Relaxed structures: R-3m Ge4As2Te7(0001) on P63/mmc MoTe2(0001)

3 cells of Ge4As2Te7(0001) on 4 of MoTe2(0001), with [1-100] along [11-20]; the film is strained by −1.2% and −1.2% in the plane and +1.3% along its normal. The learned potential PET-MAD placed the film on the substrate, for up to three pairs of terminations. DFT then relaxed up to 6 Å on each side of the interface, with the rest of the substrate held and the rest of the film rigid, and the same atoms of each slab alone.

The strained slab of R-3m Ge4As2Te7(0001) alone (6 As, 12 Ge and 21 Te atoms), relaxed in r2SCAN+rVV10:
39
Lattice="7.0916 0 0 -3.5458 6.1415 0 0 0 34.56" pbc="T T F"
Te -1.135 2.047 6.844
Te 2.411 4.094 6.844
Te -1.135 6.141 6.843
As 7.011 0.044 8.379
As 3.465 2.09 8.379
As -0.081 4.138 8.379
Te 4.773 0 10.252
Te 1.228 2.047 10.252
Te -2.318 4.093 10.252
Ge 2.32 0.038 11.954
Ge 5.865 2.086 11.954
Ge 2.319 4.133 11.954
Te 3.592 2.042 13.749
Te 0.047 4.09 13.749
Te -3.499 6.137 13.749
Ge 4.683 0.036 15.516
Ge 1.137 2.083 15.516
Ge 4.683 4.13 15.516
Te -1.136 2.043 17.259
Te 2.41 4.09 17.259
Te -1.136 6.138 17.259
Ge 7.043 0.036 19.061
Ge 3.497 2.083 19.061
Ge -0.049 4.13 19.061
Te 4.765 0.003 20.786
Te 1.219 2.05 20.786
Te -2.327 4.097 20.786
Ge 2.312 0.037 22.63
Ge 5.857 2.084 22.63
Ge 2.312 4.131 22.63
Te 0.027 0.009 24.3
Te 3.572 2.056 24.3
Te 0.027 4.103 24.3
As 4.673 0.041 26.163
As 1.127 2.088 26.163
As 4.673 4.136 26.163
Te 2.395 0.003 27.719
Te -1.151 2.05 27.719
Te 2.395 4.098 27.719
